Relaxed point defects in MoSi2 (Fddd)

Each is one defect in a periodic cell, named by the atoms that it adds and removes. Nearby atoms may have rearranged, and its site needn't be the most stable one. Unless it was free, the lattice is the bulk crystal's, which may come from another functional.

One interstitial H atom (HMo6Si12), relaxed in r2SCAN with the lattice free:
19
Lattice="3.9685 -0.0107 -4.4587 -7.9462 -0.0023 -0.0088 -19.8635 6.8485 -0.0028" pbc="T T T"
Mo -15.891 6.826 -4.461
H -13.37 4.764 -3.506
Si -7.263 1.123 -2.282
Si -4.656 1.121 -2.28
Mo -1.957 1.099 -2.283
Mo -13.891 3.404 -2.319
Si -11.23 3.366 -2.313
Si -8.626 3.396 -2.278
Mo -17.899 5.68 -2.26
Si -15.202 5.702 -2.256
Si -20.475 5.717 -2.199
Si -5.261 0.004 -0.071
Si -9.244 2.245 -0.068
Mo -11.916 2.267 -0.054
Si -6.626 2.254 -0.057
Si -18.706 4.526 -0.145
Mo -15.861 4.54 -0.078
Si -13.271 4.542 -0.032
Si -22.521 6.836 -0.047
